Relaxed crystal structures

Na3Fe2(PO4)3 (C2/c), relaxed in r2SCAN+U:
{"group": "C2/c", "cell": {"a": 15.148, "b": 8.779, "c": 8.814, "beta": 125.65}, "sites": [["Na", "4c", 0.25, 0.25, 0], ["Na", "8f", 0.1784, 0.0695, 0.2411], ["Fe", "8f", 0.1027, 0.2557, 0.5573], ["P", "4e", 0, 0.955, 0.25], ["P", "8f", 0.1495, 0.4017, 0.2626], ["O", "8f", 0.0421, 0.3314, 0.1038], ["O", "8f", 0.073, 0.0551, 0.4248], ["O", "8f", 0.0786, 0.1419, 0.7343], ["O", "8f", 0.1573, 0.4253, 0.7481], ["O", "8f", 0.1686, 0.3682, 0.4504], ["O", "8f", 0.2383, 0.3262, 0.2518]]}

Na2FeO4 (Cmcm), relaxed in r2SCAN+U:
{"group": "Cmcm", "cell": {"a": 5.76, "b": 9.13, "c": 7.124}, "sites": [["Na", "4a", 0, 0, 0], ["Na", "4c", 0, 0.6854, 0.25], ["Fe", "4c", 0, 0.3536, 0.25], ["O", "8f", 0, 0.2498, 0.0641], ["O", "8g", 0.2325, 0.4593, 0.25]]}

Na5Fe4(O2)(PO4)5 (C2), relaxed in r2SCAN+U:
{"group": "C2", "cell": {"a": 14.864, "b": 8.81, "c": 9.029, "beta": 125.08}, "sites": [["Na", "4c", 0.1524, 0.075, 0.9449], ["Na", "4c", 0.1927, 0.9332, 0.5223], ["Na", "2b", 0, 0.3612, 0.5], ["Fe", "4c", 0.0937, 0.249, 0.2694], ["Fe", "4c", 0.1043, 0.7306, 0.7847], ["P", "2b", 0, 0.0291, 0.5], ["P", "4c", 0.1557, 0.4044, 0.0055], ["P", "4c", 0.143, 0.6003, 0.491], ["O", "4c", 0.0522, 0.0957, 0.085], ["O", "4c", 0.0589, 0.3163, 0.8469], ["O", "4c", 0.0549, 0.7076, 0.3424], ["O", "4c", 0.086, 0.9281, 0.6603], ["O", "4c", 0.0594, 0.1262, 0.4409], ["O", "4c", 0.1315, 0.4342, 0.4378], ["O", "4c", 0.1508, 0.5749, 0.9692], ["O", "4c", 0.1619, 0.3806, 0.1787], ["O", "4c", 0.1331, 0.5999, 0.653], ["O", "4c", 0.2586, 0.3367, 0.0247], ["O", "4c", 0.2555, 0.6612, 0.5509]]}

NaFePO5 (P1), relaxed in r2SCAN+U:
{"group": "P1", "cell": {"a": 5.1, "b": 5.389, "c": 8.253, "alpha": 77.21, "beta": 83.1, "gamma": 63.07}, "sites": [["Na", "1a", 0, 0, 0], ["Na", "1a", 0.1007, 0.0215, 0.513], ["Fe", "1a", 0.4429, 0.391, 0.2969], ["Fe", "1a", 0.7059, 0.6814, 0.7791], ["P", "1a", 0.3701, 0.3323, 0.7127], ["P", "1a", 0.7783, 0.7379, 0.368], ["O", "1a", 0.0565, 0.7171, 0.2601], ["O", "1a", 0.0914, 0.3554, 0.8213], ["O", "1a", 0.3298, 0.293, 0.5412], ["O", "1a", 0.4037, 0.6058, 0.703], ["O", "1a", 0.5069, 0.0013, 0.2903], ["O", "1a", 0.5542, 0.6807, 0.003], ["O", "1a", 0.5741, 0.4064, 0.0699], ["O", "1a", 0.645, 0.0718, 0.7916], ["O", "1a", 0.741, 0.4676, 0.3758], ["O", "1a", 0.8213, 0.7749, 0.5397]]}

NaFePO5 (P1), relaxed in HSE06:
{"group": "P1", "cell": {"a": 5.117, "b": 5.39, "c": 8.368, "alpha": 77.17, "beta": 82.25, "gamma": 63.32}, "sites": [["Na", "1a", 0, 0, 0], ["Na", "1a", 0.1035, 0.0217, 0.5117], ["Fe", "1a", 0.4535, 0.3906, 0.2938], ["Fe", "1a", 0.7038, 0.6791, 0.774], ["P", "1a", 0.3682, 0.3309, 0.7062], ["P", "1a", 0.7891, 0.7358, 0.3665], ["O", "1a", 0.0699, 0.7112, 0.2607], ["O", "1a", 0.0858, 0.357, 0.8114], ["O", "1a", 0.3348, 0.2942, 0.5359], ["O", "1a", 0.4079, 0.5998, 0.6998], ["O", "1a", 0.5264, 0.0005, 0.2893], ["O", "1a", 0.5567, 0.6751, -0.0048], ["O", "1a", 0.5821, 0.4057, 0.0702], ["O", "1a", 0.6344, 0.0693, 0.7847], ["O", "1a", 0.7452, 0.4703, 0.3712], ["O", "1a", 0.8258, 0.7704, 0.5368]]}

Na3FeO4 (Pmn21), relaxed in r2SCAN+U:
{"group": "Pmn2_1", "cell": {"a": 8.919, "b": 4.738, "c": 4.734}, "sites": [["Na", "4b", 0.25, 0.2503, 0.986], ["Na", "2a", 0.5, 0.726, 1.0053], ["Fe", "2a", 0, 0.8177, 0.052], ["O", "4b", 0.1855, 0.7327, 0.9683], ["O", "2a", 0, 0.1752, 1.0051], ["O", "2a", 0.5, 0.2258, 0.9103]]}

Na3VO4 (Pmn21), no spin, relaxed in r2SCAN+U:
{"group": "Pmn2_1", "cell": {"a": 7.033, "b": 6.079, "c": 5.503}, "sites": [["Na", "4b", 0.2444, 0.3259, 0.986], ["Na", "2a", 0.5, 0.8451, 0.984], ["V", "2a", 0, 0.8237, -0.0023], ["O", "4b", 0.2019, 0.6904, 0.8986], ["O", "2a", 0, 0.0925, 0.9006], ["O", "2a", 0.5, 0.1802, 0.8077]]}

NaFePO5 (P-1), relaxed in r2SCAN+U:
{"group": "P-1", "cell": {"a": 6.388, "b": 5.181, "c": 6.396, "alpha": 96.22, "beta": 113.17, "gamma": 93.76}, "sites": [["Na", "2i", 1.1106, 0.773, 0.3866], ["Fe", "2i", 0.3455, 0.2765, 0.2216], ["P", "2i", 0.8069, 0.2806, 0.1094], ["O", "2i", 0.6451, 0.1983, 0.2202], ["O", "2i", 0.2176, 0.4362, -0.0551], ["O", "2i", 1.0533, 0.2805, 0.2939], ["O", "2i", 0.2329, 0.9037, 0.1103], ["O", "2i", 0.5195, 0.3861, 0.5649]]}

FeSO5 (P-1), relaxed in r2SCAN+U:
{"group": "P-1", "cell": {"a": 6.035, "b": 6.06, "c": 7.499, "alpha": 105.8, "beta": 108.42, "gamma": 89.82}, "sites": [["Fe", "2i", 0.3242, 0.3141, 0.188], ["S", "2i", 0.7499, 0.2488, -0.002], ["O", "2i", 0.614, 0.3622, 0.1242], ["O", "2i", 0.2283, 0.6091, 0.1281], ["O", "2i", 0.9843, 0.2202, 0.1248], ["O", "2i", 0.3703, 0.9777, 0.1288], ["O", "2i", 0.4273, 0.4005, 0.4593]]}

Fe2(O2)(P2O7) (P-1), relaxed in r2SCAN+U:
{"group": "P-1", "cell": {"a": 5.158, "b": 5.048, "c": 8.576, "alpha": 76.36, "beta": 104.02, "gamma": 116.71}, "sites": [["Fe", "2i", 0.4249, 0.7035, 0.3037], ["P", "2i", 0.042, 1.0884, 0.1716], ["O", "1a", 0, 0, 0], ["O", "2i", 0.237, 0.4228, 0.1563], ["O", "2i", 0.7403, 1.0202, 0.2032], ["O", "2i", 0.1837, 0.9036, 0.2955], ["O", "2i", 0.3445, 0.4493, 0.5147]]}

Na2Fe(O2)(PO4) (P21/m), relaxed in r2SCAN+U:
{"group": "P2_1/m", "cell": {"a": 6.608, "b": 6.667, "c": 5.065, "beta": 92.66}, "sites": [["Na", "2c", 0, 0, 0.5], ["Na", "2d", 0.5, 0, 0.5], ["Fe", "2e", 0.2397, 0.25, 0.1174], ["P", "2e", 0.7452, 0.25, 0.0001], ["O", "2e", 0.5524, 0.25, 0.1634], ["O", "2e", 0.9338, 0.25, 0.1939], ["O", "4f", 0.2531, 0.5607, 0.1744], ["O", "2e", 0.2883, 0.25, 0.5382], ["O", "2e", 0.153, 0.25, 0.7516]]}

Na2Fe(O2)(PO4) (P-1), relaxed in r2SCAN+U:
{"group": "P-1", "cell": {"a": 6.464, "b": 5.505, "c": 6.724, "alpha": 89.45, "beta": 106.2, "gamma": 87.37}, "sites": [["Na", "2i", 0.5812, 0.7228, 0.226], ["Na", "2i", 0.1165, 0.7643, 0.3806], ["Fe", "2i", 0.3108, 0.2641, 0.2279], ["P", "2i", 0.8003, 0.2144, 0.1034], ["O", "2i", 0.6029, 0.2957, 0.1766], ["O", "2i", 0.0087, 0.237, 0.285], ["O", "2i", 0.2175, 0.0577, 0.9565], ["O", "2i", 0.202, 0.6209, 0.0814], ["O", "2i", 0.415, -0.0197, 0.4088], ["O", "2i", 0.3905, 0.467, 0.4677]]}

FePO4 (P6422), relaxed in r2SCAN+U:
{"group": "P6_422", "cell": {"a": 5.328, "c": 11.752}, "sites": [["Fe", "3c", 0.5, 0, 0], ["P", "3d", 0.5, 0, 0.5], ["O", "12k", 0.4225, 0.2359, 0.0921]]}
